Relaxed crystal structures

Be2GeS4 (I-42m), relaxed in r2SCAN:
{"group": "I-42m", "cell": {"a": 5.006, "c": 9.83}, "sites": [["Ge", "2a", 0, 0, 0], ["Be", "4d", 0, 0.5, 0.25], ["S", "8i", 0.2569, 0.2569, 0.1302]]}

Be2GeS4 (I-42m), relaxed in r2SCANh:
{"group": "I-42m", "cell": {"a": 5.001, "c": 9.817}, "sites": [["Ge", "2a", 0, 0, 0], ["Be", "4d", 0, 0.5, 0.25], ["S", "8i", 0.2561, 0.2561, 0.1301]]}

Be2SiS4 (Pmn21), relaxed in r2SCAN:
{"group": "Pmn2_1", "cell": {"a": 7.08, "b": 5.962, "c": 5.735}, "sites": [["Be", "4b", 0.2513, 0.3333, 0], ["Si", "2a", 0, 0.1762, 0.498], ["S", "2a", 0, 0.1873, 0.8713], ["S", "2a", 0, 0.8363, 0.3811], ["S", "4b", 0.2485, 0.335, 0.3717]]}

Be2GeS4 (I-4), relaxed in r2SCAN:
{"group": "I-4", "cell": {"a": 4.953, "c": 9.982}, "sites": [["Ge", "2a", 0, 0, 0], ["Be", "2b", 0, 0, 0.5], ["Be", "2c", 0, 0.5, 0.25], ["S", "8g", 0.2569, 0.2612, 0.1302]]}

BeB2S4 (I-4), relaxed in PBEsol:
{"group": "I-4", "cell": {"a": 4.67, "c": 8.845}, "sites": [["Be", "2a", 0, 0, 0], ["B", "2b", 0, 0, 0.5], ["B", "2c", 0, 0.5, 0.25], ["S", "8g", 0.2277, 0.2426, 0.3702]]}

BeB2S4 (Pc), relaxed in r2SCAN:
{"group": "Pn", "cell": {"a": 6.653, "b": 5.578, "c": 5.39, "beta": 90.24}, "sites": [["Be", "2a", 0, 0.1613, 0.5], ["B", "2a", 0.2502, 0.3185, -0.0023], ["B", "2a", 0.0023, 0.8247, 0.0003], ["S", "2a", 0.0118, 0.1533, 0.89], ["S", "2a", -0.0084, 0.8137, 0.3632], ["S", "2a", 0.2637, 0.3163, 0.3599], ["S", "2a", 0.7365, 0.3509, 0.3839]]}
